Relaxed structures: AlN/Al0.1875Ga0.8125N on AlN(0001)

Each layer is strained to the substrate's lattice, and an alloy is one quasirandom cell.

A superlattice of the two layers (Al28Ga20N48), relaxed in r2SCAN:
96
Lattice="6.204 0 0 -3.102 5.3728 0 0 0 30.5065" pbc="T T T"
N 3.102 1.793 0.647
N -1.554 4.476 0.642
N 1.554 4.476 0.642
N 0 1.79 0.654
Al 1.552 0.894 1.233
Al 4.652 0.894 1.233
Al 0 3.583 1.23
Al 3.102 3.582 1.236
N 1.552 0.895 3.12
N 4.652 0.895 3.12
N 0 3.583 3.118
N 3.102 3.582 3.122
Al 0 1.791 3.715
Al 3.102 1.79 3.718
Al -1.55 4.477 3.718
Al 1.551 4.477 3.718
N 0 1.791 5.602
N 3.102 1.791 5.604
N -1.551 4.477 5.604
N 1.551 4.477 5.604
Al 1.551 0.895 6.202
Al 4.653 0.895 6.202
Al 0 3.581 6.202
Al 3.102 3.582 6.202
N 1.551 0.896 8.089
N 4.653 0.896 8.089
N 0 3.581 8.088
N 3.102 3.582 8.088
Al 0 1.791 8.689
Al 3.102 1.791 8.687
Al -1.551 4.477 8.686
Al 1.551 4.477 8.686
N 0 1.791 10.577
N 3.102 1.79 10.573
N -1.551 4.477 10.573
N 1.551 4.477 10.573
Al 1.552 0.895 11.174
Al 4.652 0.894 11.174
Al 0 3.583 11.173
Al 3.102 3.582 11.169
N 1.553 0.894 13.062
N 4.651 0.894 13.062
N 0 3.585 13.062
N 3.102 3.582 13.054
Al 0 1.791 13.65
Al 3.102 1.794 13.66
Al -1.554 4.476 13.659
Al 1.554 4.476 13.659
N 0 1.792 15.529
N 3.102 1.83 15.548
N -1.585 4.458 15.549
N 1.585 4.458 15.549
Ga 1.552 0.895 16.204
Ga 4.652 0.895 16.204
Ga 0 3.583 16.206
Al 3.102 3.582 16.194
N 3.102 3.583 18.093
N 1.551 0.896 18.152
N 4.653 0.896 18.152
N 0 3.582 18.156
Ga 0 1.79 18.818
Ga 3.102 1.799 18.803
Ga -1.559 4.475 18.809
Ga 1.559 4.475 18.809
N 0 1.789 20.766
N 3.102 1.792 20.753
N -1.553 4.48 20.764
N 1.553 4.48 20.764
Ga 1.554 0.899 21.435
Ga 4.65 0.899 21.435
Ga 0 3.583 21.426
Ga 3.102 3.58 21.429
N 1.554 0.933 23.399
N 4.65 0.933 23.399
N 0 3.546 23.377
N 3.102 3.542 23.373
Al 0 1.788 23.999
Al 3.102 1.792 24.013
Ga -1.553 4.477 24.02
Ga 1.553 4.477 24.02
N 0 1.791 25.886
N 3.102 1.832 25.909
N -1.585 4.458 25.97
N 1.585 4.458 25.97
Ga 1.552 0.903 26.581
Ga 4.652 0.903 26.581
Ga 0 3.574 26.593
Al 3.102 3.574 26.585
N 1.551 0.898 28.532
N 4.653 0.898 28.532
N 0 3.578 28.539
N 3.102 3.577 28.478
Ga 0 1.789 29.206
Ga 3.102 1.798 29.195
Ga -1.559 4.474 29.187
Ga 1.559 4.474 29.187
